Relaxed point defects in NiSi3P4 (I-42m)

Each is one defect in a periodic cell, named by the atoms that it adds and removes. Nearby atoms may have rearranged, and its site needn't be the most stable one. Unless it was free, the lattice is the bulk crystal's, which may come from another functional.

Ni in place of one Si atom (Ni7P24Si17, charge -4), relaxed in r2SCAN:
48
Lattice="2.585 -7.755 -5.184 2.585 7.755 -5.184 7.755 -2.585 5.184" pbc="T T T"
Si 5.173 -2.61 -7.776
Ni 5.16 2.573 -7.772
P 3.867 1.397 -6.485
P 3.849 -3.861 -6.396
P 6.492 -1.312 -6.437
Ni 7.742 -2.582 -5.183
Si 5.078 0.014 -5.247
Si 5.133 -5.253 -5.121
P 9.02 -1.32 -3.958
P 6.506 1.317 -3.986
P 3.856 3.839 -3.979
P 3.752 -6.478 -3.894
P 6.48 -3.835 -3.931
P 11.684 -3.848 -3.932
P 3.839 -1.34 -3.931
Si 5.131 -7.712 -2.669
Si 7.732 -5.16 -2.574
Si 2.593 -0.012 -2.575
Si 7.761 0.001 -2.611
Si 5.188 2.577 -2.632
Si 5.115 -2.632 -2.521
Si 10.38 -2.545 -2.535
P 3.861 -3.993 -1.31
P 6.432 -1.252 -1.251
P 9.1 1.27 -1.259
P 9.069 -9.073 -1.187
P 6.4 -6.427 -1.244
P 9.093 -3.914 -1.248
P 1.259 -1.291 -1.249
P 3.93 1.266 -1.231
P 6.412 3.917 -1.232
Si 2.671 -2.614 -0.066
Si 7.777 -7.664 0.045
Ni 10.346 -5.153 -0.018
Ni 5.186 -5.147 0.02
Si 7.753 -2.587 -0.003
Ni 5.188 -0.004 0.01
Ni 10.3 0.003 0.02
Si 7.768 2.579 -0.006
Ni 10.335 5.128 -0.025
P 9.158 -6.461 1.297
P 6.413 -3.901 1.254
P 3.918 -1.254 1.256
P 9.087 -1.25 1.264
P 6.418 1.26 1.251
Si 7.808 -5.193 2.507
Si 5.173 -2.562 2.614
Si 7.757 -0.012 2.615

Ni in place of one Si atom (Ni7P24Si17, charge -1, atomic moments summing to 0.8 μB), relaxed in r2SCAN:
48
Lattice="2.585 -7.755 -5.184 2.585 7.755 -5.184 7.755 -2.585 5.184" pbc="T T T"
Si 5.211 -2.558 -7.776
Si 7.733 -0.02 -7.808
Si 5.139 2.57 -7.785
P 3.897 1.253 -6.451
P 3.851 -3.814 -6.421
P 6.438 -1.24 -6.438
Si 5.171 -5.168 -5.195
Ni 2.597 -2.558 -5.177
Ni 7.69 -2.534 -5.215
Ni 5.164 0.009 -5.186
Ni 2.641 2.515 -5.2
Ni 7.746 2.548 -5.151
Si 5.167 5.135 -5.187
P 3.823 -6.496 -3.974
P 8.97 -1.303 -3.96
P 6.48 -3.822 -3.94
P 11.672 -3.833 -3.948
P 3.881 -1.286 -3.939
P 6.46 1.274 -3.928
P 3.847 3.806 -3.936
Si 7.75 -5.151 -2.594
Si 5.112 -2.565 -2.589
Si 10.337 -2.543 -2.621
Si 2.619 -0.059 -2.576
Si 7.725 0.035 -2.582
Si 5.213 2.552 -2.591
P 6.406 -6.424 -1.254
P 9.093 -9.077 -1.238
P 3.915 -3.955 -1.223
P 9.095 -3.894 -1.245
P 1.239 -1.266 -1.218
P 6.421 -1.264 -1.231
P 9.13 1.218 -1.207
P 3.923 1.25 -1.222
P 6.391 3.948 -1.21
Si 7.743 -7.745 -0.012
Si 7.749 -2.592 0.004
Ni 5.18 -0.004 0.011
Si 7.766 2.586 0.006
Ni 10.329 5.169 -0.006
P 9.101 -6.404 1.222
P 6.401 -3.938 1.245
P 3.926 -1.261 1.222
P 6.414 1.254 1.233
P 9.106 -1.283 1.257
Si 7.767 -5.18 2.594
Si 5.163 -2.576 2.595
Si 7.776 0.017 2.587

Ni in place of one Si atom (Ni7P24Si17, charge -3, atomic moments summing to 0.8 μB), relaxed in r2SCAN:
48
Lattice="2.585 -7.755 -5.184 2.585 7.755 -5.184 7.755 -2.585 5.184" pbc="T T T"
Si 5.177 -2.606 -7.775
Ni 5.132 2.563 -7.764
P 3.857 1.352 -6.474
P 3.844 -3.858 -6.398
P 6.495 -1.324 -6.43
Ni 7.747 -2.589 -5.185
Si 5.089 -0.007 -5.233
Si 5.141 -5.238 -5.127
P 9.008 -1.323 -3.955
P 6.5 1.319 -3.979
P 3.857 3.843 -3.982
P 3.78 -6.474 -3.873
P 6.49 -3.838 -3.937
P 11.684 -3.835 -3.931
P 3.836 -1.356 -3.934
Si 5.147 -7.736 -2.656
Si 7.73 -5.17 -2.579
Si 2.597 -0.01 -2.584
Si 7.756 0.009 -2.608
Si 5.183 2.583 -2.627
Si 5.132 -2.625 -2.533
Si 10.35 -2.562 -2.537
P 3.873 -3.99 -1.319
P 9.103 1.274 -1.256
P 9.083 -9.06 -1.192
P 6.398 -6.436 -1.244
P 9.076 -3.927 -1.241
P 1.266 -1.267 -1.237
P 6.427 -1.249 -1.247
P 3.928 1.27 -1.235
P 6.421 3.921 -1.235
Si 2.665 -2.615 -0.065
Ni 5.183 -5.16 0.014
Ni 10.338 -5.162 -0.018
Si 7.748 -2.588 -0.007
Ni 0.01 -0.017 -0.007
Ni 5.185 0.005 0.005
Ni 10.315 0.005 0.012
Si 7.773 2.589 -0.005
Si 7.767 -7.674 0.051
P 6.398 -3.897 1.242
P 3.926 -1.255 1.245
P 9.096 -1.257 1.245
P 6.423 1.261 1.24
P 9.135 -6.444 1.3
Si 7.79 -5.17 2.522
Si 5.182 -2.554 2.614
Si 7.763 -0.003 2.6

Ni in place of one P atom (Ni7P23Si18, charge +1), relaxed in r2SCAN:
48
Lattice="2.585 -7.755 -5.184 2.585 7.755 -5.184 7.755 -2.585 5.184" pbc="T T T"
Si 5.221 -2.599 -7.708
P 3.846 -3.836 -6.386
P 6.569 -1.341 -6.387
P 3.854 1.369 -6.392
Si 5.187 -0.008 -5.181
Ni 2.588 2.616 -5.161
Si 5.029 -5.314 -5.084
Ni 7.768 -2.643 -5.128
Ni 3.644 -6.697 -4.006
P 6.437 -3.893 -3.952
P 3.832 -1.337 -3.971
P 11.719 -3.812 -3.863
P 9 -1.326 -3.935
P 6.516 1.343 -3.948
P 3.858 3.857 -3.936
Si 5.123 -7.727 -2.664
Si 2.626 -5.227 -2.659
Si 7.75 -5.156 -2.597
Si 5.166 -2.587 -2.603
Si 2.646 0.043 -2.617
Si 7.754 0.016 -2.584
Si 5.18 2.589 -2.586
Si 10.336 -2.542 -2.548
P 9.099 -8.984 -1.266
P 6.402 -6.428 -1.265
P 3.918 -3.934 -1.266
P 1.347 -1.25 -1.27
P 9.087 -3.909 -1.235
P 6.417 -1.245 -1.245
P 3.92 1.271 -1.211
P 9.105 1.277 -1.235
P 6.446 3.932 -1.249
Ni 10.166 4.993 -0.228
Si 7.736 -7.717 0.019
Ni 5.178 -5.167 -0.01
Ni 10.328 -5.162 -0.008
Si 2.637 -2.588 0.018
Si 7.756 -2.574 -0.01
Ni 5.201 0.026 -0.007
Si 7.789 2.625 -0.004
P 9.101 -6.406 1.246
P 6.416 -3.917 1.216
P 3.963 -1.224 1.231
P 9.102 -1.247 1.234
P 6.436 1.289 1.216
Si 7.76 -5.145 2.585
Si 5.194 -2.575 2.585
Si 7.802 0.075 2.559

Ni in place of one P atom (Ni7P23Si18, charge -1, atomic moments summing to 1.4 μB), loosely relaxed in r2SCAN:
48
Lattice="2.585 -7.755 -5.184 2.585 7.755 -5.184 7.755 -2.585 5.184" pbc="T T T"
Si 5.227 -2.562 -7.711
P 3.881 -3.821 -6.403
P 6.579 -1.331 -6.376
P 3.84 1.379 -6.375
Si 5.19 -0.001 -5.194
Si 5.023 -5.332 -5.122
Ni 7.767 -2.635 -5.122
Ni 2.574 2.615 -5.138
Ni 3.665 -6.682 -4.041
P 6.447 -3.906 -3.966
P 3.842 -1.335 -3.967
P 11.704 -3.809 -3.868
P 9.006 -1.328 -3.936
P 6.527 1.345 -3.948
P 3.85 3.867 -3.939
Si 5.088 -7.703 -2.694
Si 2.633 -5.272 -2.69
Si 7.74 -5.157 -2.593
Si 5.176 -2.608 -2.612
Si 2.661 0.043 -2.603
Si 7.762 0.011 -2.583
Si 5.192 2.604 -2.598
Si 10.347 -2.535 -2.538
P 9.089 -8.979 -1.255
P 6.4 -6.433 -1.268
P 3.908 -3.945 -1.275
P 1.351 -1.247 -1.257
P 9.087 -3.908 -1.229
P 6.424 -1.258 -1.243
P 3.945 1.295 -1.23
P 9.103 1.272 -1.217
P 6.443 3.94 -1.234
Ni 10.098 4.934 -0.281
Si 7.736 -7.703 0.02
Ni 5.183 -5.158 -0.006
Ni 10.335 -5.163 -0.005
Si 2.645 -2.593 0.009
Si 7.76 -2.576 0.005
Ni 5.201 0.01 -0.009
Si 7.782 2.62 0
P 6.414 -3.917 1.235
P 3.957 -1.24 1.246
P 6.43 1.28 1.221
P 9.093 -6.402 1.264
P 9.096 -1.242 1.259
Si 7.763 -5.143 2.598
Si 5.191 -2.567 2.592
Si 7.801 0.081 2.579

Ni in place of one P atom (Ni7P23Si18, charge -3), loosely relaxed in r2SCAN:
48
Lattice="2.585 -7.755 -5.184 2.585 7.755 -5.184 7.755 -2.585 5.184" pbc="T T T"
Si 5.586 2.005 -7.915
Si 5.168 -2.539 -7.779
P 3.849 -3.833 -6.552
P 6.532 -1.286 -6.478
P 3.873 1.338 -6.461
Ni 7.667 -2.652 -5.172
Si 5.14 -0.058 -5.206
Ni 2.742 -7.546 -5.083
Ni 7.752 2.62 -5.116
Ni 3.082 -5.058 -4.848
Si 5.072 -5.9 -4.694
P 6.412 -4.004 -3.961
P 11.742 -3.706 -3.982
P 3.812 -1.396 -3.962
P 8.936 -1.35 -3.968
P 3.824 3.871 -3.972
P 6.469 1.336 -3.949
Si 4.945 -7.384 -2.785
Si 7.749 -5.167 -2.565
Si 5.161 -2.68 -2.611
Si 10.334 -2.562 -2.591
Si 2.617 -0.005 -2.595
Si 7.735 0.007 -2.596
Si 5.126 2.602 -2.584
P 3.886 -4 -1.295
P 6.411 -1.302 -1.262
P 9.139 -8.965 -1.2
P 6.393 -6.399 -1.223
P 9.104 -3.942 -1.229
P 1.289 -1.171 -1.161
P 3.892 1.232 -1.228
P 9.087 1.287 -1.233
P 6.413 3.945 -1.246
Si 7.72 -7.672 0.042
Ni 10.304 -5.258 0.006
Si 2.652 -2.584 -0.002
Si 7.749 -2.61 -0.011
Ni 5.189 -0.044 -0.025
Ni 10.349 0.002 -0.026
Si 7.768 2.648 -0.013
P 9.099 -1.259 1.207
P 6.386 1.291 1.17
P 6.395 -3.874 1.287
P 3.873 -1.187 1.298
P 9.068 -6.492 1.374
Si 7.768 0.09 2.51
Si 7.782 -5.108 2.608
Si 5.164 -2.487 2.606

Ni in place of one P atom (Ni7P23Si18, charge -2, atomic moments summing to 0.7 μB), loosely relaxed in r2SCAN:
48
Lattice="2.585 -7.755 -5.184 2.585 7.755 -5.184 7.755 -2.585 5.184" pbc="T T T"
Si 5.612 2.01 -7.877
Si 5.186 -2.545 -7.775
P 3.776 -3.79 -6.558
P 6.539 -1.303 -6.463
P 3.877 1.346 -6.456
Ni 7.679 -2.661 -5.167
Si 5.145 -0.06 -5.216
Ni 2.6 2.586 -5.199
Ni 2.737 -7.543 -5.105
Ni 7.764 2.607 -5.107
Ni 3.072 -5.036 -4.817
Si 5.066 -5.909 -4.674
P 6.408 -3.998 -3.957
P 11.757 -3.721 -3.98
P 3.828 -1.385 -3.95
P 8.952 -1.359 -3.971
P 6.475 1.322 -3.956
P 3.838 3.86 -3.964
Si 4.961 -7.391 -2.771
Si 7.742 -5.168 -2.568
Si 5.163 -2.681 -2.592
Si 10.359 -2.553 -2.597
Si 2.609 -0.002 -2.601
Si 7.742 0.001 -2.599
Si 5.138 2.589 -2.585
P 3.898 -4 -1.273
P 6.408 -1.285 -1.257
P 9.123 -8.973 -1.21
P 6.388 -6.398 -1.233
P 9.09 -3.912 -1.241
P 1.3 -1.184 -1.165
P 3.869 1.248 -1.241
P 9.095 1.27 -1.232
P 6.417 3.931 -1.243
Si 7.699 -7.68 0.012
Ni 10.292 -5.221 -0.014
Si 2.658 -2.587 0.007
Si 7.738 -2.599 0.008
Ni 5.166 -0.023 -0.036
Si 7.78 2.638 -0.016
P 9.096 -1.246 1.212
P 6.38 1.298 1.157
P 9.029 -6.455 1.306
P 6.412 -3.897 1.295
P 3.895 -1.203 1.293
Si 7.735 0.081 2.497
Si 7.791 -5.123 2.624
Si 5.166 -2.519 2.603

Si in place of one Ni atom (Ni5P24Si19, charge +2), loosely relaxed in r2SCAN:
48
Lattice="2.585 -7.755 -5.184 2.585 7.755 -5.184 7.755 -2.585 5.184" pbc="T T T"
Si 5.262 -2.577 -7.77
Si 7.803 -0.076 -7.759
Si 5.091 2.621 -7.762
P 3.841 -3.775 -6.431
P 6.506 -1.314 -6.396
P 3.823 1.332 -6.41
Si 5.228 -5.104 -5.265
Ni 7.745 -2.59 -5.2
Si 5.156 0.007 -5.171
Ni 7.749 2.582 -5.176
Si 10.277 0.066 -5.123
Si 5.238 5.092 -5.114
P 8.95 -1.323 -3.97
P 6.508 1.332 -3.951
P 3.826 3.797 -3.959
P 3.905 -6.416 -3.914
P 11.594 -3.912 -3.915
P 6.513 -3.819 -3.943
P 3.809 -1.337 -3.94
Si 7.753 -5.158 -2.592
Si 5.162 -2.582 -2.599
Si 10.291 -2.5 -2.591
Si 7.712 -0.016 -2.595
Si 2.627 0.069 -2.603
Si 5.177 2.561 -2.615
Si 10.252 2.575 -2.611
Si 7.745 5.085 -2.598
P 9.029 -8.99 -1.264
P 6.402 -6.393 -1.251
P 3.938 -3.949 -1.254
P 9.1 -3.915 -1.252
P 1.332 -1.334 -1.259
P 6.4 -1.264 -1.233
P 9.071 1.208 -1.241
P 3.956 1.251 -1.215
P 6.384 3.901 -1.243
Si 7.688 2.51 -0.079
Ni 10.339 -5.155 -0.007
Si 7.755 -2.588 -0.023
Ni 5.175 -0.01 0.018
Ni 10.329 -0.015 -0.001
Si 10.336 5.153 -0.002
P 9.091 -6.362 1.242
P 6.415 -3.927 1.211
P 9.091 -1.256 1.226
P 3.975 -1.269 1.259
P 6.394 1.231 1.258
Si 7.835 0.054 2.56

Si in place of one Ni atom (Ni5P24Si19, charge -2), loosely relaxed in r2SCAN:
48
Lattice="2.585 -7.755 -5.184 2.585 7.755 -5.184 7.755 -2.585 5.184" pbc="T T T"
Si 5.209 -2.536 -7.775
P 3.881 -3.765 -6.407
P 6.586 -1.326 -6.431
P 3.85 1.313 -6.406
Si 5.072 5.158 -5.284
Si 5.184 -5.137 -5.173
Ni 7.806 -2.599 -5.169
Si 5.203 -0.033 -5.197
Ni 7.737 2.562 -5.169
Ni 2.627 -2.533 -5.128
P 11.712 -3.783 -4.007
P 9.07 -1.312 -3.974
P 3.807 3.829 -3.955
P 6.56 -3.84 -3.924
P 3.862 -1.318 -3.886
P 6.502 1.303 -3.933
P 3.997 -6.507 -3.826
Si 7.538 4.789 -2.931
Si 2.619 -5.197 -2.59
Si 7.78 -5.195 -2.555
Si 5.197 -2.602 -2.576
Si 10.361 -2.576 -2.621
Si 7.778 -0.033 -2.593
Si 5.11 2.513 -2.59
Si 5.414 -7.798 -2.527
Si 2.558 -0.013 -2.536
Si 10.369 2.591 -2.503
P 6.356 3.817 -1.259
P 3.927 -3.943 -1.23
P 9.149 -3.912 -1.236
P 6.45 -1.272 -1.212
P 1.137 -1.165 -1.151
P 3.892 1.215 -1.188
P 9.08 1.224 -1.203
P 6.525 -6.448 -1.115
Si 9.892 -9.301 -0.29
Si 7.82 -2.595 0.016
Ni 10.32 -0.058 0.025
Ni 5.188 -0.015 0.001
Si 7.729 2.55 0.024
Si 8.052 -7.817 0.097
P 3.876 -1.348 1.103
P 6.557 -4.068 1.172
P 9.068 -1.257 1.332
P 6.46 1.2 1.318
P 9.147 -6.331 1.357
Si 7.738 -0.159 2.884
P 5.724 -1.202 3.245

Si in place of one Ni atom (Ni5P24Si19, charge -1, atomic moments summing to 0.4 μB), loosely relaxed in r2SCAN:
48
Lattice="2.585 -7.755 -5.184 2.585 7.755 -5.184 7.755 -2.585 5.184" pbc="T T T"
Si 5.21 -2.517 -7.795
Si 5.178 2.586 -7.756
P 3.87 -3.744 -6.422
P 6.552 -1.33 -6.41
P 3.839 1.316 -6.41
Si 5.077 5.181 -5.253
Si 5.191 -5.112 -5.202
Ni 7.788 -2.598 -5.175
Si 5.179 -0.026 -5.185
Ni 7.745 2.525 -5.205
Ni 2.61 -2.542 -5.141
P 11.684 -3.773 -4.01
P 9.05 -1.329 -3.971
P 3.799 3.839 -3.963
P 6.554 -3.841 -3.92
P 3.848 -1.331 -3.893
P 6.496 1.31 -3.945
P 4.018 -6.446 -3.794
Si 7.51 4.825 -2.916
Si 7.779 -5.208 -2.558
Si 5.196 -2.597 -2.572
Si 10.337 -2.572 -2.609
Si 2.572 0.004 -2.557
Si 7.768 -0.018 -2.603
Si 5.106 2.521 -2.603
Si 5.357 -7.806 -2.497
Si 10.333 2.602 -2.546
P 6.334 3.822 -1.257
P 3.924 -3.926 -1.213
P 9.127 -3.914 -1.232
P 6.441 -1.255 -1.213
P 1.152 -1.16 -1.194
P 3.897 1.223 -1.192
P 9.079 1.235 -1.22
P 6.549 -6.493 -1.125
Si 10.045 -9.407 -0.186
Si 7.798 -2.586 0.009
Ni 5.187 0.002 0.021
Ni 10.322 -0.038 0.01
Si 7.718 2.545 0.002
Si 8.055 -7.888 0.098
P 6.502 -4.044 1.149
P 3.872 -1.306 1.127
P 9.131 -6.345 1.323
P 9.085 -1.253 1.3
P 6.474 1.199 1.327
Si 7.8 -0.159 2.851
P 5.929 -1.349 3.368

P in place of one Ni atom (Ni5P25Si18, charge +1), loosely relaxed in r2SCAN:
48
Lattice="2.585 -7.755 -5.184 2.585 7.755 -5.184 7.755 -2.585 5.184" pbc="T T T"
Si 5.182 -2.539 -7.816
Si 7.751 -0.108 -7.781
Si 5.071 2.603 -7.739
P 3.834 -3.752 -6.454
P 6.479 -1.345 -6.404
P 3.788 1.298 -6.399
Si 5.19 -5.095 -5.275
Ni 7.758 -2.561 -5.191
Si 5.15 -0.02 -5.17
Si 10.21 0.107 -5.092
Ni 7.787 2.515 -5.127
Si 5.261 4.999 -5.136
P 6.52 -3.818 -3.963
P 11.665 -3.815 -3.985
P 3.901 -6.343 -3.909
P 3.816 -1.356 -3.929
P 8.95 -1.324 -3.928
P 6.491 1.298 -3.92
P 3.816 3.788 -3.931
Si 7.744 -5.181 -2.619
Si 5.158 -2.618 -2.595
Si 10.31 -2.591 -2.614
Si 2.596 -0.019 -2.557
Si 5.157 2.549 -2.574
Si 7.723 5.104 -2.557
Si 7.702 -0.03 -2.545
Si 10.302 2.541 -2.544
P 8.905 -8.833 -1.286
P 6.366 -6.419 -1.29
P 1.448 -1.494 -1.254
P 3.982 -4.039 -1.229
P 9.068 -3.932 -1.245
P 6.374 -1.291 -1.198
P 3.923 1.229 -1.201
P 9.055 1.213 -1.195
P 6.383 3.891 -1.218
P 0.44 0.645 -0.592
Ni 10.321 -5.163 0.003
Si 7.738 -2.612 0.007
Ni 5.149 -0.026 0.037
Ni 10.312 -0.042 0.034
Si 7.732 2.574 -0.006
P 9.072 -6.372 1.248
P 3.945 -1.313 1.248
P 6.413 1.237 1.232
P 6.423 -3.954 1.278
P 9.068 -1.298 1.262
Si 7.805 0.046 2.595

P in place of one Ni atom (Ni5P25Si18, charge +3), relaxed in r2SCAN:
48
Lattice="2.585 -7.755 -5.184 2.585 7.755 -5.184 7.755 -2.585 5.184" pbc="T T T"
Si 5.301 -2.603 -7.723
P 3.864 -3.784 -6.398
P 6.545 -1.294 -6.395
P 3.865 1.355 -6.413
Si 5.175 -5.16 -5.166
Ni 2.59 -2.57 -5.184
Ni 7.746 -2.606 -5.199
Si 5.155 -0.008 -5.178
Ni 7.736 2.579 -5.183
Si 10.305 0.038 -5.096
Si 5.207 5.131 -5.089
P 3.829 -6.503 -3.958
P 8.959 -1.348 -3.972
P 6.496 1.319 -3.952
P 3.822 3.792 -3.959
P 11.569 -3.977 -3.872
P 6.506 -3.825 -3.934
P 3.805 -1.334 -3.931
Si 10.278 2.52 -2.665
Si 7.706 5.106 -2.65
Si 5.18 -7.719 -2.594
Si 2.608 -5.164 -2.593
Si 7.764 -5.147 -2.58
Si 5.164 -2.576 -2.589
Si 10.315 -2.482 -2.569
Si 7.719 -0.024 -2.605
Si 2.627 0.087 -2.607
Si 5.165 2.554 -2.607
P 8.982 -8.975 -1.337
P 1.324 -1.37 -1.318
P 9.077 1.192 -1.258
P 6.436 -6.405 -1.22
P 3.918 -3.905 -1.228
P 9.125 -3.906 -1.248
P 6.405 -1.255 -1.236
P 3.929 1.268 -1.196
P 6.381 3.898 -1.249
P 9.671 4.514 -0.647
Si 7.678 2.487 -0.08
Si 7.76 -2.583 -0.038
Ni 5.168 -0.004 0.008
Ni 10.334 -0.019 -0.011
P 9.131 -6.414 1.231
P 6.418 -3.923 1.183
P 9.091 -1.252 1.218
P 3.927 -1.222 1.249
P 6.385 1.219 1.261
Si 7.853 0.068 2.557

P in place of one Ni atom (Ni5P25Si18, charge -1), loosely relaxed in r2SCAN:
48
Lattice="2.585 -7.755 -5.184 2.585 7.755 -5.184 7.755 -2.585 5.184" pbc="T T T"
Si 7.709 -0.192 -7.898
Si 5.125 -2.549 -7.833
Si 4.993 2.782 -7.716
P 3.769 -3.765 -6.502
P 3.792 1.298 -6.463
P 6.484 -1.393 -6.395
Si 5.182 -4.977 -5.268
Ni 7.825 -2.574 -5.2
Si 5.147 -0.011 -5.22
Ni 7.723 2.541 -5.232
Si 5.159 5.176 -5.135
P 3.722 -7.735 -4.428
P 11.619 -3.847 -4.05
P 6.548 -3.737 -3.97
P 9.012 -1.288 -3.983
P 6.467 1.329 -3.972
P 3.782 3.819 -3.97
P 3.78 -1.301 -3.942
P 4.152 -5.854 -3.533
Si 10.305 -2.597 -2.669
Si 10.302 2.498 -2.685
Si 7.665 -5.189 -2.608
Si 5.125 -2.571 -2.605
Si 2.503 -0.001 -2.561
Si 7.719 -0.004 -2.616
Si 5.116 2.563 -2.603
Si 7.825 5.058 -2.593
P 6.337 -6.522 -1.307
P 9.049 -3.904 -1.299
P 1.195 -1.359 -1.295
P 6.382 -1.258 -1.256
P 9.043 1.212 -1.261
P 6.411 3.866 -1.256
P 9.137 -9.149 -1.222
P 3.867 -3.892 -1.195
P 3.839 1.247 -1.184
Si 7.76 -7.78 -0.086
Ni 10.316 -5.107 -0.041
Si 7.723 -2.603 -0.031
Ni 5.111 -0.052 -0.013
Ni 10.309 -0.034 -0.023
Si 7.681 2.505 0.001
P 9.041 -6.382 1.123
P 6.408 -3.998 1.178
P 9.051 -1.26 1.219
P 6.32 1.198 1.225
P 4.005 -1.365 1.282
Si 7.701 -0.015 2.566

P in place of one Ni atom (Ni5P25Si18, charge +2, atomic moments summing to 0.5 μB), loosely relaxed in r2SCAN:
48
Lattice="2.585 -7.755 -5.184 2.585 7.755 -5.184 7.755 -2.585 5.184" pbc="T T T"
Si 5.291 -2.593 -7.752
P 3.861 -3.78 -6.417
P 6.541 -1.299 -6.408
P 3.848 1.351 -6.417
Si 5.183 -5.149 -5.192
Ni 7.746 -2.599 -5.201
Si 5.156 -0.007 -5.188
Ni 7.735 2.581 -5.165
Si 10.252 0.097 -5.129
Si 5.252 5.062 -5.105
P 3.842 -6.477 -3.957
P 8.957 -1.328 -3.983
P 3.823 3.777 -3.961
P 11.576 -3.962 -3.907
P 6.507 -3.82 -3.942
P 3.807 -1.337 -3.942
P 6.494 1.315 -3.948
Si 5.196 -7.744 -2.614
Si 2.578 -5.149 -2.603
Si 7.766 -5.141 -2.592
Si 5.167 -2.576 -2.597
Si 10.32 -2.482 -2.597
Si 2.626 0.039 -2.579
Si 7.714 -0.029 -2.596
Si 5.158 2.546 -2.598
Si 10.285 2.535 -2.617
Si 7.74 5.107 -2.591
P 8.913 -8.883 -1.325
P 3.955 -3.941 -1.251
P 9.122 -3.893 -1.257
P 1.405 -1.458 -1.303
P 6.396 -6.359 -1.248
P 6.402 -1.266 -1.227
P 9.067 1.188 -1.245
P 3.931 1.25 -1.196
P 6.382 3.886 -1.243
P 9.778 4.618 -0.629
Si 7.681 2.492 -0.07
Ni 10.338 -5.155 -0.012
Si 7.762 -2.587 -0.018
Ni 5.156 -0.027 0.014
Ni 10.317 -0.039 0.005
P 9.093 -6.395 1.223
P 6.421 -3.928 1.21
P 6.375 1.22 1.246
P 3.941 -1.28 1.253
P 9.082 -1.267 1.261
Si 7.81 0.072 2.573

P in place of one Si atom (Ni6P25Si17, charge -1), loosely relaxed in r2SCAN:
48
Lattice="2.585 -7.755 -5.184 2.585 7.755 -5.184 7.755 -2.585 5.184" pbc="T T T"
Si 5.196 -2.591 -7.794
P 3.823 1.419 -6.454
P 3.837 -3.858 -6.426
P 6.521 -1.347 -6.437
P 4.558 -0.566 -5.86
Si 5.179 -5.182 -5.2
Ni 7.724 -2.58 -5.189
Si 10.3 -0.029 -5.184
Ni 2.584 2.586 -5.179
Ni 7.734 2.57 -5.153
P 3.824 -6.494 -3.963
P 11.679 -3.835 -3.953
P 6.408 1.218 -3.983
P 3.861 3.81 -3.95
P 6.509 -3.85 -3.944
P 3.791 -1.39 -3.943
P 8.96 -1.337 -3.937
Si 5.179 -7.717 -2.599
Si 7.759 -5.173 -2.578
Si 2.624 -5.123 -2.591
Si 5.209 -2.558 -2.6
Si 10.363 -2.557 -2.591
Si 2.611 0.02 -2.595
Si 7.725 0.074 -2.63
Si 5.256 2.545 -2.646
Si 7.756 5.172 -2.583
P 9.087 -9.082 -1.228
P 6.41 -6.406 -1.22
P 3.959 -3.899 -1.226
P 9.1 -3.93 -1.225
P 1.269 -1.247 -1.243
P 6.451 -1.238 -1.234
P 3.948 1.266 -1.241
P 9.099 1.27 -1.221
P 6.406 3.937 -1.229
Ni 10.294 -5.249 0.028
Si 2.591 -2.595 -0.006
Si 7.753 -2.598 -0.006
Ni 0.009 -0.001 -0.007
Ni 5.175 -0.009 0.008
Si 7.757 2.606 -0.011
P 6.397 -3.925 1.232
P 9.093 -1.256 1.233
P 3.919 -1.247 1.244
P 6.418 1.258 1.23
P 9.047 -6.461 1.251
Si 7.745 -5.16 2.589
Si 7.754 -0.002 2.583
